Relaxed structures from a DFT study of the hcp Ru(0001) / Al-terminated Cmmm Al2Ti(001) junction

They can include metastable forms and reference structures, such as a clean host or a free molecule. Learned potentials proposed many of the starting structures, and made any amorphous part.

The stack (Al44Ru75Ti16), relaxed in r2SCAN under constraints:
135
Lattice="7.9701 0 0 -3.985 11.8922 0 0 0 33" pbc="T T F"
Ru 0 1.58 6.5
Ru 2.657 1.58 6.5
Ru 5.313 1.58 6.5
Ru 1.328 3.958 6.5
Ru 3.985 3.958 6.5
Ru 6.642 3.958 6.5
Ru 0 6.337 6.5
Ru 2.657 6.337 6.5
Ru 5.313 6.337 6.5
Ru -1.328 8.715 6.5
Ru 1.328 8.715 6.5
Ru 3.985 8.715 6.5
Ru -2.657 11.093 6.5
Ru 0 11.093 6.5
Ru 2.657 11.093 6.5
Ru 0 0.006 8.632
Ru 2.657 0.006 8.632
Ru 5.313 0.006 8.632
Ru 1.328 2.384 8.632
Ru 3.985 2.384 8.632
Ru 6.642 2.384 8.632
Ru 0 4.763 8.632
Ru 2.657 4.763 8.632
Ru 5.313 4.763 8.632
Ru -1.328 7.141 8.632
Ru 1.328 7.141 8.632
Ru 3.985 7.141 8.632
Ru -2.657 9.52 8.632
Ru 0 9.52 8.632
Ru 2.657 9.52 8.632
Ru 0.003 1.58 10.755
Ru 2.655 1.58 10.755
Ru 5.313 1.561 10.757
Ru -1.319 3.958 10.763
Ru 1.329 3.969 10.77
Ru 3.977 3.958 10.763
Ru 0.006 6.339 10.783
Ru 2.651 6.339 10.783
Ru 5.314 6.339 10.766
Ru -1.327 8.711 10.772
Ru 1.328 8.697 10.797
Ru 3.985 8.712 10.772
Ru -2.656 11.096 10.76
Ru 0.001 11.072 10.766
Ru 2.656 11.072 10.766
Ru 5.312 4.738 12.849
Ru 2.66 0.014 12.865
Ru 7.963 0.015 12.866
Ru 1.327 2.417 12.87
Ru 3.987 2.357 12.86
Ru 6.637 2.358 12.86
Ru 0.006 4.772 12.921
Ru 2.649 4.772 12.92
Ru -1.33 7.135 12.905
Ru 3.982 7.138 12.902
Ru -2.657 9.547 12.876
Ru 0.002 9.488 12.936
Ru 2.653 9.489 12.935
Ru 1.327 11.854 12.885
Ru 1.326 7.126 12.993
Ru 0.003 1.589 14.943
Ru 2.652 1.585 14.941
Ru 4.034 3.894 14.938
Ru 6.593 3.898 14.939
Ru 5.309 6.269 14.917
Ru 5.31 1.512 14.96
Ru -1.375 8.71 14.99
Ru 4.03 8.713 14.985
Ru -0.017 11.073 14.992
Ru 2.672 11.076 14.987
Ru -2.657 11.172 14.953
Ru 1.33 3.976 15.085
Ru -0.063 6.338 15.109
Ru 2.718 6.338 15.104
Ru 1.33 8.691 15.213
Al 3.405 0.573 17.117
Al 7.259 0.558 17.118
Al 1.339 2.403 17.109
Al 5.331 2.732 17.113
Al -0.512 4.594 17.12
Al 3.198 4.606 17.119
Al -2.645 10.098 17.092
Al 1.34 10.499 17.118
Al 1.336 6.549 17.266
Al 5.339 6.694 17.306
Al -0.51 8.39 17.285
Al 3.194 8.379 17.284
Ti 1.343 0.434 19.213
Ti 5.329 0.505 19.216
Ti -0.654 2.625 19.225
Ti 3.34 2.629 19.225
Al 1.343 4.476 19.186
Al 5.33 4.547 19.181
Al -0.641 10.476 19.17
Al 3.325 10.474 19.171
Ti -0.612 6.394 19.281
Ti 3.303 6.394 19.279
Ti -2.644 8.579 19.295
Ti 1.34 8.601 19.29
Al 3.334 0.625 21.215
Al 7.325 0.624 21.216
Al 1.342 2.464 21.215
Al 5.327 2.473 21.221
Al -0.652 4.506 21.21
Al 3.34 4.507 21.21
Al 1.345 6.557 21.246
Al 5.33 6.561 21.237
Al -0.646 8.425 21.245
Al 3.329 8.425 21.245
Al -2.642 10.476 21.208
Al 1.342 10.487 21.208
Ti 1.343 0.434 23.203
Ti 5.328 0.434 23.203
Ti -0.649 2.658 23.203
Ti 3.336 2.658 23.203
Al 1.343 4.519 23.203
Al 5.328 4.519 23.203
Ti -0.649 6.38 23.203
Ti 3.336 6.38 23.203
Ti -2.642 8.604 23.203
Ti 1.343 8.604 23.203
Al -0.649 10.465 23.203
Al 3.336 10.465 23.203
Al 3.336 0.625 25.197
Al 7.321 0.625 25.197
Al 1.343 2.466 25.197
Al 5.328 2.466 25.197
Al -0.649 4.519 25.197
Al 3.336 4.519 25.197
Al 1.343 6.571 25.197
Al 5.328 6.571 25.197
Al -0.649 8.412 25.197
Al 3.336 8.412 25.197
Al -2.642 10.465 25.197
Al 1.343 10.465 25.197

The stack (Al44Ru75Ti16), relaxed in r2SCAN under constraints:
135
Lattice="7.9701 0 0 -3.985 11.8922 0 0 0 33" pbc="T T F"
Ru 0 1.58 6.5
Ru 2.657 1.58 6.5
Ru 5.313 1.58 6.5
Ru 1.328 3.958 6.5
Ru 3.985 3.958 6.5
Ru 6.642 3.958 6.5
Ru 0 6.337 6.5
Ru 2.657 6.337 6.5
Ru 5.313 6.337 6.5
Ru -1.328 8.715 6.5
Ru 1.328 8.715 6.5
Ru 3.985 8.715 6.5
Ru -2.657 11.093 6.5
Ru 0 11.093 6.5
Ru 2.657 11.093 6.5
Ru 0 0.006 8.632
Ru 2.657 0.006 8.632
Ru 5.313 0.006 8.632
Ru 1.328 2.384 8.632
Ru 3.985 2.384 8.632
Ru 6.642 2.384 8.632
Ru 0 4.763 8.632
Ru 2.657 4.763 8.632
Ru 5.313 4.763 8.632
Ru -1.328 7.141 8.632
Ru 1.328 7.141 8.632
Ru 3.985 7.141 8.632
Ru -2.657 9.52 8.632
Ru 0 9.52 8.632
Ru 2.657 9.52 8.632
Ru 0.006 1.585 10.766
Ru 2.653 1.586 10.768
Ru 5.313 1.578 10.763
Ru -1.326 3.961 10.772
Ru 1.328 3.958 10.793
Ru 3.981 3.961 10.775
Ru 0.004 6.321 10.782
Ru 2.655 6.32 10.786
Ru 5.315 6.337 10.765
Ru -1.328 8.712 10.759
Ru 1.328 8.686 10.771
Ru 3.985 8.707 10.761
Ru -2.656 11.099 10.758
Ru -0.006 11.085 10.752
Ru 2.662 11.08 10.752
Ru 1.328 11.854 12.829
Ru -0.002 0.009 12.874
Ru 2.653 0.018 12.877
Ru 1.329 2.4 12.928
Ru 3.983 2.378 12.89
Ru 6.64 2.373 12.88
Ru 0 4.74 12.949
Ru 5.31 4.776 12.887
Ru 3.981 7.141 12.894
Ru -1.322 7.154 12.882
Ru -2.66 9.55 12.859
Ru 0.006 9.5 12.877
Ru 2.647 9.49 12.881
Ru 2.648 4.742 12.959
Ru 1.329 7.093 12.96
Ru 5.32 1.484 14.907
Ru 5.327 6.365 14.94
Ru -1.354 8.747 14.946
Ru 4.011 8.725 14.946
Ru 2.631 11.046 14.933
Ru 0.018 11.056 14.932
Ru -0.038 1.558 14.996
Ru 2.689 1.569 15.019
Ru 4.038 3.919 15
Ru 6.582 3.904 14.978
Ru 1.325 8.671 15.043
Ru -2.658 11.138 14.993
Ru -0.041 6.319 15.057
Ru 2.702 6.322 15.093
Ru 1.309 3.965 15.27
Al 3.13 0.073 17.112
Al 7.324 0.129 17.117
Al 1.268 2.083 17.12
Al 5.226 2.461 17.088
Al -0.687 7.883 17.121
Al 3.132 7.983 17.119
Al -2.743 9.842 17.116
Al 1.259 10.178 17.094
Al -0.59 4.183 17.292
Al 3.092 4.156 17.285
Al 5.197 5.803 17.295
Al 1.269 6.026 17.255
Ti 1.246 0.157 19.225
Ti 5.23 0.231 19.199
Al 3.227 2.074 19.164
Al 7.238 2.085 19.167
Al 5.223 8.004 19.174
Al 1.24 8.079 19.171
Ti -0.759 9.918 19.217
Ti 3.242 9.934 19.22
Ti 1.254 3.962 19.288
Ti 5.228 3.966 19.304
Ti -0.72 6.158 19.284
Ti 3.197 6.164 19.281
Al 3.239 0.035 21.21
Al 7.217 0.036 21.211
Al 1.245 2.068 21.205
Al 5.23 2.073 21.205
Al -0.741 4.129 21.241
Al 3.232 4.128 21.243
Al 1.242 5.998 21.244
Al 5.225 5.995 21.234
Al -0.754 8.047 21.205
Al 3.236 8.049 21.205
Al -2.74 10.079 21.218
Al 1.243 10.092 21.206
Ti 1.243 0.227 23.197
Ti 5.228 0.227 23.197
Al 3.236 2.088 23.197
Al 7.221 2.088 23.197
Ti 1.243 3.949 23.197
Ti 5.228 3.949 23.197
Ti -0.749 6.173 23.197
Ti 3.236 6.173 23.197
Al 1.243 8.034 23.197
Al 5.228 8.034 23.197
Ti -0.749 9.895 23.197
Ti 3.236 9.895 23.197
Al 3.236 0.035 25.191
Al 7.221 0.035 25.191
Al 1.243 2.088 25.191
Al 5.228 2.088 25.191
Al -0.749 4.14 25.191
Al 3.236 4.14 25.191
Al 1.243 5.981 25.191
Al 5.228 5.981 25.191
Al -0.749 8.034 25.191
Al 3.236 8.034 25.191
Al -2.742 10.086 25.191
Al 1.243 10.086 25.191

The stack (Al46Ru75Ti17), relaxed in r2SCAN under constraints:
138
Lattice="7.9701 0 0 -3.985 11.8922 0 0 0 33" pbc="T T F"
Ru 0 1.58 6.5
Ru 2.657 1.58 6.5
Ru 5.313 1.58 6.5
Ru 1.328 3.958 6.5
Ru 3.985 3.958 6.5
Ru 6.642 3.958 6.5
Ru 0 6.337 6.5
Ru 2.657 6.337 6.5
Ru 5.313 6.337 6.5
Ru -1.328 8.715 6.5
Ru 1.328 8.715 6.5
Ru 3.985 8.715 6.5
Ru -2.657 11.093 6.5
Ru 0 11.093 6.5
Ru 2.657 11.093 6.5
Ru 0 0.006 8.632
Ru 2.657 0.006 8.632
Ru 5.313 0.006 8.632
Ru 1.328 2.384 8.632
Ru 3.985 2.384 8.632
Ru 6.642 2.384 8.632
Ru 0 4.763 8.632
Ru 2.657 4.763 8.632
Ru 5.313 4.763 8.632
Ru -1.328 7.141 8.632
Ru 1.328 7.141 8.632
Ru 3.985 7.141 8.632
Ru -2.657 9.52 8.632
Ru 0 9.52 8.632
Ru 2.657 9.52 8.632
Ru 0.004 1.577 10.767
Ru 2.654 1.578 10.767
Ru 5.314 1.577 10.754
Ru -1.325 3.957 10.767
Ru 1.328 3.954 10.772
Ru 3.981 3.958 10.766
Ru 0.002 6.326 10.762
Ru 2.656 6.327 10.761
Ru 5.314 6.331 10.766
Ru -1.326 8.708 10.763
Ru 1.329 8.706 10.764
Ru 3.984 8.709 10.763
Ru -2.656 11.093 10.767
Ru 0 11.089 10.766
Ru 2.657 11.089 10.766
Ru 2.659 0.001 12.884
Ru 7.965 0.001 12.886
Ru 1.327 2.395 12.906
Ru 3.983 2.372 12.879
Ru 6.641 2.372 12.878
Ru 5.311 4.739 12.887
Ru 0.003 4.755 12.905
Ru 2.651 4.755 12.906
Ru -1.32 7.124 12.889
Ru 1.327 7.124 12.906
Ru 3.975 7.124 12.89
Ru -2.658 9.508 12.868
Ru 0.009 9.51 12.884
Ru 2.646 9.509 12.886
Ru 1.327 11.883 12.9
Ru 0.008 1.571 15.009
Ru 2.65 1.571 15.009
Ru 5.313 1.57 14.965
Ru -1.313 3.935 15.01
Ru 3.969 3.933 15.013
Ru 0.017 6.319 15.034
Ru 2.641 6.319 15.032
Ru 5.314 6.341 14.987
Ru -1.313 8.693 14.972
Ru 1.331 8.676 15.013
Ru 3.972 8.691 14.974
Ru -2.655 11.096 14.962
Ru -0.018 11.066 15.022
Ru 2.676 11.065 15.023
Ru 1.328 3.942 15.092
Al -2.654 9.593 16.94
Ti 5.312 4.793 17.008
Al -1.361 7.206 17.043
Al 4.015 7.198 17.046
Al 1.33 11.812 17.01
Al 0.025 0.056 17.108
Al 2.638 0.065 17.118
Al 4.002 2.324 17.062
Al 6.623 2.321 17.055
Al -0.012 9.463 17.12
Al 2.675 9.454 17.132
Al -0.044 4.726 17.203
Al 2.693 4.725 17.209
Al 1.323 2.405 17.282
Al 1.322 7.091 17.294
Ti 5.281 0.913 19.449
Ti -2.7 8.682 19.411
Ti 1.308 0.705 19.526
Ti -0.657 2.977 19.544
Ti 3.259 2.97 19.545
Ti -0.617 6.564 19.51
Ti 3.227 6.57 19.508
Ti 1.306 8.847 19.5
Al -0.682 10.724 19.456
Al 3.279 10.746 19.455
Al 1.306 4.754 19.575
Al 5.284 4.79 19.691
Al -2.684 10.685 21.429
Al 1.3 10.754 21.431
Al 3.295 0.883 21.473
Al 7.279 0.886 21.471
Al 1.3 2.721 21.515
Al 5.286 2.74 21.519
Al -0.682 4.782 21.529
Al 3.286 4.782 21.529
Al 1.303 6.832 21.501
Al 5.286 6.83 21.495
Al -0.693 8.667 21.455
Al 3.292 8.669 21.459
Ti 1.301 0.692 23.471
Ti 5.286 0.692 23.471
Ti -0.691 2.917 23.471
Ti 3.294 2.917 23.471
Al 1.301 4.778 23.471
Al 5.286 4.778 23.471
Ti -0.691 6.639 23.471
Ti 3.294 6.639 23.471
Ti -2.684 8.863 23.471
Ti 1.301 8.863 23.471
Al -0.691 10.724 23.471
Al 3.294 10.724 23.471
Al 3.294 0.884 25.465
Al 7.279 0.884 25.465
Al 1.301 2.725 25.465
Al 5.286 2.725 25.465
Al -0.691 4.778 25.465
Al 3.294 4.778 25.465
Al 1.301 6.83 25.465
Al 5.286 6.83 25.465
Al -0.691 8.671 25.465
Al 3.294 8.671 25.465
Al -2.684 10.724 25.465
Al 1.301 10.724 25.465

The stack (Al46Ru75Ti17), relaxed in r2SCAN under constraints:
138
Lattice="7.9701 0 0 -3.985 11.8922 0 0 0 33" pbc="T T F"
Ru 0 1.58 6.5
Ru 2.657 1.58 6.5
Ru 5.313 1.58 6.5
Ru 1.328 3.958 6.5
Ru 3.985 3.958 6.5
Ru 6.642 3.958 6.5
Ru 0 6.337 6.5
Ru 2.657 6.337 6.5
Ru 5.313 6.337 6.5
Ru -1.328 8.715 6.5
Ru 1.328 8.715 6.5
Ru 3.985 8.715 6.5
Ru -2.657 11.093 6.5
Ru 0 11.093 6.5
Ru 2.657 11.093 6.5
Ru 0 0.006 8.632
Ru 2.657 0.006 8.632
Ru 5.313 0.006 8.632
Ru 1.328 2.384 8.632
Ru 3.985 2.384 8.632
Ru 6.642 2.384 8.632
Ru 0 4.763 8.632
Ru 2.657 4.763 8.632
Ru 5.313 4.763 8.632
Ru -1.328 7.141 8.632
Ru 1.328 7.141 8.632
Ru 3.985 7.141 8.632
Ru -2.657 9.52 8.632
Ru 0 9.52 8.632
Ru 2.657 9.52 8.632
Ru 0.001 1.577 10.763
Ru 2.661 1.577 10.77
Ru 5.309 1.576 10.77
Ru 3.985 3.949 10.772
Ru 1.331 3.95 10.767
Ru 6.639 3.951 10.767
Ru 0.001 6.33 10.758
Ru 2.659 6.329 10.766
Ru 5.312 6.329 10.765
Ru -1.328 8.714 10.765
Ru 1.33 8.713 10.765
Ru 3.986 8.708 10.767
Ru -2.653 11.089 10.761
Ru 0 11.091 10.768
Ru 2.655 11.089 10.761
Ru 2.664 0.008 12.895
Ru 5.305 0.004 12.895
Ru 1.334 2.366 12.889
Ru 3.983 2.38 12.915
Ru 6.634 2.363 12.885
Ru -0.002 4.74 12.89
Ru 5.303 4.749 12.9
Ru 2.661 4.751 12.901
Ru -1.338 7.129 12.869
Ru 1.338 7.13 12.87
Ru 3.983 7.131 12.9
Ru -2.661 9.51 12.893
Ru 0 9.518 12.88
Ru 2.657 9.509 12.895
Ru 3.984 11.881 12.875
Ru 0.004 6.332 14.941
Ru 0.001 1.576 14.959
Ru 1.351 3.937 14.997
Ru 6.618 3.934 14.996
Ru 2.67 6.305 15.015
Ru 5.299 6.305 15.001
Ru -1.317 8.711 14.974
Ru 1.319 8.704 14.986
Ru 3.99 8.677 15.035
Ru -2.644 11.088 14.981
Ru -0.001 11.078 15.049
Ru 2.646 11.087 14.979
Ru 2.658 1.56 15.067
Ru 5.311 1.561 15.053
Ru 3.979 3.95 15.052
Al -0.015 4.849 16.923
Al -1.304 7.192 16.989
Al 1.302 7.175 17.025
Al -2.637 9.493 17.05
Al 2.658 9.471 17.04
Al 3.988 11.84 16.978
Al 1.261 2.379 17.086
Al 6.699 2.379 17.069
Al 2.612 0.049 17.215
Al 5.363 0.036 17.174
Al 2.568 4.748 17.237
Al 5.382 4.753 17.191
Al 3.993 7.019 17.214
Ti 0.012 9.656 17.234
Al 3.994 2.382 17.256
Al 4.046 8.546 19.441
Ti 0.062 0.769 19.463
Ti 0.141 4.278 19.462
Ti -2.074 6.492 19.466
Ti 2.2 6.505 19.494
Al 0.07 8.295 19.516
Ti -1.849 10.342 19.509
Ti 1.986 10.364 19.491
Ti 4.058 0.56 19.561
Al 2.145 2.465 19.573
Al 5.986 2.513 19.593
Ti 4.036 4.343 19.551
Al 0.073 6.361 21.441
Al -1.929 8.416 21.446
Al 2.069 8.428 21.448
Al 4.056 10.509 21.449
Al 2.055 0.437 21.497
Al 6.058 0.445 21.496
Al 0.076 2.497 21.496
Al 4.06 2.476 21.518
Al 2.068 4.531 21.496
Al 6.056 4.536 21.486
Al 4.059 6.388 21.499
Al 0.073 10.458 21.507
Ti 0.073 0.623 23.467
Ti 4.058 0.623 23.467
Al 2.065 2.483 23.467
Al 6.05 2.483 23.467
Ti 0.073 4.345 23.467
Ti 4.058 4.345 23.467
Ti -1.92 6.569 23.467
Ti 2.065 6.569 23.467
Al 0.073 8.43 23.467
Al 4.058 8.43 23.467
Ti -1.92 10.291 23.467
Ti 2.065 10.291 23.467
Al 2.065 0.431 25.461
Al 6.05 0.431 25.461
Al 0.073 2.483 25.461
Al 4.058 2.483 25.461
Al 2.065 4.536 25.461
Al 6.05 4.536 25.461
Al 0.073 6.377 25.461
Al 4.058 6.377 25.461
Al -1.92 8.43 25.461
Al 2.065 8.43 25.461
Al 0.073 10.482 25.461
Al 4.058 10.482 25.461

The stack (Al44Ru75Ti16), relaxed in r2SCAN under constraints:
135
Lattice="7.9701 0 0 -3.985 11.8922 0 0 0 33" pbc="T T F"
Ru 0 1.58 6.5
Ru 2.657 1.58 6.5
Ru 5.313 1.58 6.5
Ru 1.328 3.958 6.5
Ru 3.985 3.958 6.5
Ru 6.642 3.958 6.5
Ru 0 6.337 6.5
Ru 2.657 6.337 6.5
Ru 5.313 6.337 6.5
Ru -1.328 8.715 6.5
Ru 1.328 8.715 6.5
Ru 3.985 8.715 6.5
Ru -2.657 11.093 6.5
Ru 0 11.093 6.5
Ru 2.657 11.093 6.5
Ru 0 0.006 8.632
Ru 2.657 0.006 8.632
Ru 5.313 0.006 8.632
Ru 1.328 2.384 8.632
Ru 3.985 2.384 8.632
Ru 6.642 2.384 8.632
Ru 0 4.763 8.632
Ru 2.657 4.763 8.632
Ru 5.313 4.763 8.632
Ru -1.328 7.141 8.632
Ru 1.328 7.141 8.632
Ru 3.985 7.141 8.632
Ru -2.657 9.52 8.632
Ru 0 9.52 8.632
Ru 2.657 9.52 8.632
Ru -0.002 1.567 10.771
Ru 2.659 1.58 10.77
Ru 5.311 1.574 10.771
Ru 6.636 3.946 10.768
Ru 1.331 3.954 10.766
Ru 3.984 3.96 10.764
Ru 0.001 6.326 10.765
Ru 2.661 6.341 10.768
Ru 5.31 6.336 10.767
Ru -1.328 8.711 10.761
Ru 1.332 8.712 10.762
Ru 3.988 8.713 10.77
Ru -2.657 11.094 10.774
Ru 0.001 11.099 10.765
Ru 2.657 11.093 10.773
Ru 0 9.514 12.847
Ru 2.659 0.001 12.896
Ru 1.319 2.373 12.889
Ru 3.983 2.407 12.886
Ru 6.636 2.354 12.905
Ru -0.01 4.737 12.867
Ru 2.657 4.784 12.89
Ru 5.309 4.765 12.895
Ru -1.323 7.123 12.886
Ru 1.322 7.132 12.896
Ru 3.986 7.159 12.909
Ru -2.653 9.509 12.89
Ru 2.663 9.509 12.895
Ru 1.316 11.885 12.909
Ru 3.984 11.88 12.909
Ru -1.277 8.666 14.944
Ru -0.001 1.561 15.033
Ru 2.662 1.635 14.98
Ru 5.279 1.589 15.016
Ru 6.64 3.939 14.983
Ru 1.32 3.974 14.954
Ru 3.973 4.001 14.987
Ru -0.015 6.272 14.985
Ru 5.328 6.322 14.988
Ru 2.656 6.362 15.02
Ru 1.295 8.688 14.958
Ru 2.646 11.048 15.037
Ru -2.627 11.06 15.035
Ru -0.024 11.057 14.98
Ru 4.008 8.72 15.057
Al 2.682 0.237 17.02
Al 1.258 2.553 17.045
Al 1.234 11.8 17.01
Al 6.601 2.269 17.096
Al 2.156 5.113 17.123
Al -1.688 5.239 17.11
Al 4.146 7.167 17.144
Al 0.134 7.603 17.077
Al 2.401 9.266 17.142
Al -2.141 9.38 17.136
Al 3.999 2.85 17.18
Al 4.02 11.524 17.156
Al 0.203 5.302 19.209
Al 4.178 5.324 19.231
Ti -1.792 7.215 19.227
Ti 2.172 7.198 19.242
Ti 0.203 9.435 19.198
Ti 4.225 1.201 19.342
Ti 4.162 9.329 19.315
Ti 0.194 1.334 19.352
Ti 2.236 3.448 19.388
Ti 6.135 3.485 19.412
Al -1.854 11.256 19.396
Al 2.255 11.263 19.354
Al 0.196 7.377 21.242
Al 2.199 1.428 21.304
Al 6.179 1.43 21.306
Al 0.2 3.31 21.301
Al 4.185 3.291 21.319
Al -1.797 5.365 21.276
Al 2.191 5.355 21.272
Al 4.179 7.365 21.271
Al -1.788 9.199 21.275
Al 2.175 9.205 21.272
Al 0.199 11.246 21.276
Al 4.183 11.27 21.289
Ti 0.198 1.245 23.265
Ti 4.183 1.245 23.265
Ti 2.19 3.469 23.265
Ti 6.175 3.469 23.265
Al 0.198 5.33 23.265
Al 4.183 5.33 23.265
Ti -1.795 7.191 23.265
Ti 2.19 7.191 23.265
Ti 0.198 9.416 23.265
Ti 4.183 9.416 23.265
Al -1.795 11.277 23.265
Al 2.19 11.277 23.265
Al 2.19 1.437 25.259
Al 6.175 1.437 25.259
Al 0.198 3.278 25.259
Al 4.183 3.278 25.259
Al 2.19 5.33 25.259
Al 6.175 5.33 25.259
Al 0.198 7.383 25.259
Al 4.183 7.383 25.259
Al -1.795 9.224 25.259
Al 2.19 9.224 25.259
Al 0.198 11.277 25.259
Al 4.183 11.277 25.259

The stack (Al46Ru75Ti17), relaxed in r2SCAN under constraints:
138
Lattice="7.9701 0 0 -3.985 11.8922 0 0 0 33" pbc="T T F"
Ru 0 1.58 6.5
Ru 2.657 1.58 6.5
Ru 5.313 1.58 6.5
Ru 1.328 3.958 6.5
Ru 3.985 3.958 6.5
Ru 6.642 3.958 6.5
Ru 0 6.337 6.5
Ru 2.657 6.337 6.5
Ru 5.313 6.337 6.5
Ru -1.328 8.715 6.5
Ru 1.328 8.715 6.5
Ru 3.985 8.715 6.5
Ru -2.657 11.093 6.5
Ru 0 11.093 6.5
Ru 2.657 11.093 6.5
Ru 0 0.006 8.632
Ru 2.657 0.006 8.632
Ru 5.313 0.006 8.632
Ru 1.328 2.384 8.632
Ru 3.985 2.384 8.632
Ru 6.642 2.384 8.632
Ru 0 4.763 8.632
Ru 2.657 4.763 8.632
Ru 5.313 4.763 8.632
Ru -1.328 7.141 8.632
Ru 1.328 7.141 8.632
Ru 3.985 7.141 8.632
Ru -2.657 9.52 8.632
Ru 0 9.52 8.632
Ru 2.657 9.52 8.632
Ru 0 1.577 10.767
Ru 2.659 1.572 10.772
Ru 5.311 1.571 10.773
Ru 3.985 3.944 10.77
Ru -1.324 3.95 10.764
Ru 1.324 3.95 10.764
Ru 0 6.331 10.769
Ru 2.653 6.329 10.762
Ru 5.317 6.329 10.763
Ru -1.326 8.71 10.767
Ru 1.326 8.71 10.766
Ru 3.985 8.711 10.76
Ru -2.652 11.091 10.764
Ru 0 11.09 10.768
Ru 2.652 11.091 10.764
Ru 1.341 2.366 12.891
Ru 3.984 2.372 12.9
Ru 6.626 2.365 12.891
Ru 2.666 4.745 12.872
Ru 5.301 4.744 12.87
Ru -0.001 4.761 12.908
Ru -1.326 7.139 12.887
Ru 1.323 7.139 12.888
Ru 3.983 7.119 12.859
Ru -2.649 9.513 12.88
Ru -0.001 9.524 12.899
Ru 2.645 9.514 12.88
Ru -1.316 11.89 12.9
Ru 1.315 11.89 12.901
Ru 3.984 11.876 12.873
Ru -0.001 1.531 14.946
Ru 3.984 8.675 14.941
Ru 1.343 3.93 14.973
Ru 6.626 3.93 14.972
Ru -0.001 6.333 15.047
Ru 2.681 6.303 14.983
Ru 5.288 6.302 14.978
Ru -1.314 8.709 15.013
Ru 1.316 8.709 15.016
Ru -2.639 11.073 15.002
Ru 2.639 11.073 15.001
Ru 2.653 1.565 15.072
Ru 5.318 1.566 15.076
Ru 3.986 3.965 15.089
Ru 0.001 11.069 15.061
Al -0.004 3.145 16.95
Al 3.987 10.147 16.94
Al 2.68 7.815 17.029
Al 5.287 7.81 17.02
Al 1.264 0.732 17.091
Al 6.705 0.732 17.096
Al -1.343 5.511 17.055
Al 1.333 5.516 17.052
Al 2.6 3.074 17.225
Al 5.363 3.072 17.234
Al -0.004 7.992 17.229
Al -1.406 10.265 17.221
Al 1.408 10.266 17.23
Al 3.981 0.75 17.29
Ti 3.979 5.344 17.299
Ti -0.013 2.397 19.456
Ti 2.064 4.703 19.519
Ti 5.868 4.706 19.521
Al -0.016 6.492 19.457
Al 3.967 6.767 19.533
Ti -1.857 8.547 19.488
Ti 1.827 8.548 19.495
Ti 3.945 10.767 19.466
Al 2.042 0.666 19.601
Al 5.886 0.681 19.597
Ti 3.966 2.595 19.59
Ti -0.015 10.71 19.556
Al -0.02 0.664 21.506
Al 3.965 0.681 21.534
Al 1.962 2.717 21.512
Al 5.972 2.719 21.513
Al -0.02 4.543 21.463
Al 3.965 4.594 21.529
Al -2.003 6.632 21.464
Al 1.967 6.63 21.465
Al -0.019 8.665 21.515
Al 3.966 8.693 21.456
Al -2.015 10.516 21.501
Al 1.973 10.519 21.504
Al 1.973 0.676 23.483
Al 5.958 0.676 23.483
Ti -0.019 2.537 23.483
Ti 3.966 2.537 23.483
Ti 1.973 4.761 23.483
Ti 5.958 4.761 23.483
Al -0.019 6.622 23.483
Al 3.966 6.622 23.483
Ti -2.012 8.483 23.483
Ti 1.973 8.483 23.483
Ti -0.019 10.707 23.483
Ti 3.966 10.707 23.483
Al -0.019 0.676 25.477
Al 3.966 0.676 25.477
Al 1.973 2.729 25.477
Al 5.958 2.729 25.477
Al -0.019 4.57 25.477
Al 3.966 4.57 25.477
Al -2.012 6.622 25.477
Al 1.973 6.622 25.477
Al -0.019 8.675 25.477
Al 3.966 8.675 25.477
Al -2.012 10.516 25.477
Al 1.973 10.516 25.477

One of the parted halves (Ru75), relaxed in r2SCAN with the first 30 atoms held:
75
Lattice="7.9701 0 0 -3.985 11.8922 0 0 0 33" pbc="T T F"
Ru 0 1.58 6.5
Ru 2.657 1.58 6.5
Ru 5.313 1.58 6.5
Ru 1.328 3.958 6.5
Ru 3.985 3.958 6.5
Ru 6.642 3.958 6.5
Ru 0 6.337 6.5
Ru 2.657 6.337 6.5
Ru 5.313 6.337 6.5
Ru -1.328 8.715 6.5
Ru 1.328 8.715 6.5
Ru 3.985 8.715 6.5
Ru -2.657 11.093 6.5
Ru 0 11.093 6.5
Ru 2.657 11.093 6.5
Ru 0 0.006 8.632
Ru 2.657 0.006 8.632
Ru 5.313 0.006 8.632
Ru 1.328 2.384 8.632
Ru 3.985 2.384 8.632
Ru 6.642 2.384 8.632
Ru 0 4.763 8.632
Ru 2.657 4.763 8.632
Ru 5.313 4.763 8.632
Ru -1.328 7.141 8.632
Ru 1.328 7.141 8.632
Ru 3.985 7.141 8.632
Ru -2.657 9.52 8.632
Ru 0 9.52 8.632
Ru 2.657 9.52 8.632
Ru 0 1.576 10.764
Ru 2.656 1.576 10.763
Ru 5.313 1.576 10.764
Ru 1.328 3.954 10.763
Ru 3.985 3.954 10.764
Ru 6.641 3.954 10.764
Ru 0 6.333 10.763
Ru 2.656 6.333 10.763
Ru 5.313 6.333 10.763
Ru -1.329 8.711 10.764
Ru 1.328 8.711 10.763
Ru 3.985 8.711 10.763
Ru -2.657 11.089 10.764
Ru 0 11.09 10.763
Ru 2.656 11.09 10.763
Ru -0.001 0.002 12.91
Ru 2.656 0.003 12.911
Ru 5.313 0.003 12.91
Ru 1.328 2.381 12.911
Ru 3.984 2.381 12.91
Ru 6.641 2.381 12.91
Ru 0 4.76 12.911
Ru 2.656 4.76 12.911
Ru 5.313 4.76 12.911
Ru -1.329 7.138 12.911
Ru 1.328 7.138 12.91
Ru 3.985 7.138 12.911
Ru -2.657 9.516 12.91
Ru -0.001 9.516 12.91
Ru 2.656 9.517 12.911
Ru -0.002 1.565 14.964
Ru 2.653 1.566 14.964
Ru 5.311 1.568 14.965
Ru 1.326 3.946 14.964
Ru 3.983 3.945 14.964
Ru 6.639 3.944 14.964
Ru -0.003 6.325 14.964
Ru 2.654 6.323 14.965
Ru 5.311 6.322 14.964
Ru -1.33 8.703 14.964
Ru 1.326 8.7 14.964
Ru 3.982 8.702 14.964
Ru -2.659 11.081 14.964
Ru -0.003 11.079 14.964
Ru 2.654 11.081 14.964
